Relaxed point defects in HfTaC (Pnma)

Each is one defect in a periodic cell, named by the atoms that it adds and removes. Nearby atoms may have rearranged, and its site needn't be the most stable one. Unless it was free, the lattice is the bulk crystal's, which may come from another functional.

One interstitial C atom (C25Hf24Ta24), relaxed in r2SCAN with the lattice free:
73
Lattice="0.0244 0 10.1865 -0.0122 9.6408 -5.0933 -10.9604 0 5.067" pbc="T T T"
Ta -0.37 8.828 -3.806
C -4.187 8.847 -2.464
Ta -5.118 7.235 -1.296
Hf -2.343 8.83 -1.158
Hf -2.325 5.622 -1.145
C -9.633 8.826 -0.096
C -1.296 4.025 0.1
C -1.32 7.233 0.095
C -1.284 0.811 0.213
Hf -8.62 7.221 1.114
Ta -0.358 2.434 1.287
Ta -5.848 5.628 1.252
Ta -0.371 5.643 1.279
Ta -5.847 8.843 1.259
Ta -0.41 8.87 1.267
Hf -3.163 0.811 1.387
Hf -3.139 4.024 1.404
Hf -3.176 7.217 1.39
C -6.79 4.026 2.419
C -6.78 7.24 2.424
C -4.175 2.416 2.63
C -4.166 5.625 2.641
C -4.155 8.847 2.632
Hf -7.808 2.423 3.655
Hf -7.804 5.633 3.653
Hf -7.802 8.844 3.656
Ta -5.125 0.811 3.79
Ta -10.561 4.031 3.818
Ta -5.106 4.027 3.797
Ta -10.59 7.243 3.804
Ta -5.099 7.237 3.807
Hf -2.331 2.433 3.935
Hf -2.313 5.64 3.948
Hf -2.284 8.884 3.918
C -9.621 2.437 4.997
C -9.649 5.638 4.965
C -9.644 8.846 4.962
C -1.327 0.811 5.054
C -1.308 4.03 5.188
C -1.284 7.237 5.193
Hf -8.597 0.811 6.209
Hf -8.608 4.041 6.208
Hf -8.623 7.237 6.201
Ta -5.836 5.635 6.345
Ta -5.834 2.42 6.352
Ta -0.398 2.393 6.36
Ta -0.359 5.619 6.372
Ta -5.845 8.841 6.35
Hf -3.149 0.811 6.48
Hf -3.164 4.045 6.484
Hf -3.127 7.238 6.497
C -6.761 0.811 7.52
C -6.768 4.022 7.517
C -6.777 7.236 7.512
C -1.28 0.811 7.681
C -4.143 2.416 7.726
C -4.154 5.637 7.734
Hf -7.79 2.418 8.749
Hf -7.791 5.63 8.746
Hf -7.796 8.839 8.749
Ta -10.561 0.811 8.895
Ta -5.087 0.811 8.909
Ta -10.578 4.019 8.898
Ta -5.087 4.025 8.9
Ta -10.549 7.232 8.911
Hf -2.272 2.378 9.011
C -9.632 2.417 10.055
C -9.636 5.625 10.058
Hf -8.611 0.811 11.297
Hf -8.611 4.025 11.294
Ta -5.833 2.421 11.444
C -6.771 0.811 12.603
Ta -10.529 0.811 14.067
